Relaxed structures: P41212 Ti5Si4(001) on P63/mmc Mg(0001)

3 cells of Ti5Si4(001) on 15 of Mg(0001), with [110] along [11-20]; the film is strained by −0.2% and −4.0% in the plane and +1.2% along its normal. The learned potential PET-MAD placed the film on the substrate, for up to three pairs of terminations. DFT then relaxed up to 6 Å on each side of the interface, with the rest of the substrate held and the rest of the film rigid, and the same atoms of each slab alone.

The strained slab of P41212 Ti5Si4(001) alone (48 Si and 60 Ti atoms), relaxed in r2SCAN+rVV10:
108
Lattice="-9.4253 0 0 4.7126 -13.6042 0 0 0 25.6" pbc="T T F"
Si -5.371 -11.329 6.885
Si -0.659 -6.79 6.886
Si -5.372 -2.259 6.885
Ti -2.839 -11.327 7.591
Ti 1.96 -9.773 7.639
Ti 1.875 -6.792 7.591
Ti -2.754 -5.238 7.639
Ti -2.839 -2.259 7.591
Ti -7.466 -0.704 7.639
Si -0.85 -12.776 8.261
Ti 2.104 -12.643 8.332
Si -5.562 -8.242 8.261
Ti -2.608 -8.108 8.333
Si -0.85 -3.708 8.261
Ti -7.321 -3.573 8.332
Si -4.678 -12.823 8.567
Si 0.035 -8.289 8.565
Si -4.678 -3.754 8.568
Ti -0.365 -10.56 9.232
Ti -5.077 -6.026 9.232
Ti -0.365 -1.492 9.232
Ti -5.098 -10.481 9.33
Ti -0.385 -5.947 9.331
Ti -5.098 -1.411 9.33
Si -2.739 -10.097 9.853
Si -7.452 -5.562 9.853
Si -2.739 -1.028 9.853
Si 1.951 -10.836 9.984
Si -2.762 -6.301 9.984
Si -7.474 -1.766 9.984
Ti -2.764 -12.741 10.344
Ti 1.948 -8.207 10.344
Ti -2.764 -3.672 10.344
Ti 0.346 -12.756 10.729
Ti -4.367 -8.221 10.729
Ti 0.346 -3.687 10.729
Ti 3.39 -12.751 11.172
Ti -1.322 -8.216 11.172
Ti -6.035 -3.681 11.172
Si -1.304 -10.94 11.559
Si -6.017 -6.406 11.559
Si -1.304 -1.871 11.559
Si 3.392 -10.047 11.717
Si -1.321 -5.513 11.718
Si -6.034 -0.978 11.717
Ti -3.677 -10.436 12.239
Ti 1.035 -5.902 12.239
Ti -3.677 -1.367 12.239
Ti 1.004 -10.454 12.302
Ti -3.709 -5.92 12.302
Ti -8.421 -1.385 12.302
Si -4.129 -12.722 12.932
Si 0.584 -8.187 12.932
Si -4.129 -3.652 12.932
Si 1.515 -12.735 13.077
Si -3.198 -8.2 13.077
Si -7.911 -3.665 13.077
Ti -1.29 -12.724 13.455
Ti -6.003 -8.189 13.455
Ti -1.291 -3.655 13.455
Ti -1.303 -9.756 13.832
Ti -6.016 -5.221 13.832
Ti -1.303 -0.687 13.832
Ti 3.408 -11.32 14.226
Ti -1.305 -6.785 14.226
Ti -6.017 -2.251 14.226
Si -3.212 -11.313 14.588
Si 1.501 -6.778 14.588
Si -3.212 -2.243 14.588
Si 0.622 -11.318 14.742
Si -4.09 -6.784 14.742
Si 0.622 -2.249 14.742
Ti -3.721 -13.577 15.386
Ti -3.688 -9.094 15.437
Ti 0.992 -9.043 15.386
Ti 1.024 -4.559 15.437
Ti -3.721 -4.508 15.386
Ti -3.688 -0.024 15.437
Si -6.051 -9.472 16.006
Si -1.338 -4.937 16.006
Si -6.051 -0.402 16.006
Si 3.382 -13.114 16.135
Si -1.33 -8.58 16.135
Si -6.043 -4.045 16.135
Ti -1.348 -11.307 16.355
Ti -6.06 -6.772 16.355
Ti -1.347 -2.237 16.355
Ti -4.416 -11.297 16.919
Ti 0.297 -6.763 16.919
Ti -4.416 -2.228 16.919
Ti 1.881 -11.286 17.242
Ti -2.831 -6.751 17.242
Ti -7.544 -2.216 17.242
Si -2.709 -13.078 17.776
Si 2.004 -8.543 17.776
Si -2.709 -4.008 17.776
Si -2.695 -9.557 17.856
Si -7.407 -5.022 17.856
Si -2.695 -0.487 17.856
Ti 4.377 -13.452 18.437
Ti -5.065 -9.118 18.368
Ti -0.335 -8.917 18.437
Ti -0.353 -4.583 18.368
Ti -5.048 -4.382 18.437
Ti -5.065 -0.048 18.368
Si -0.265 -11.287 18.75
Si -4.978 -6.752 18.75
Si -0.265 -2.217 18.75
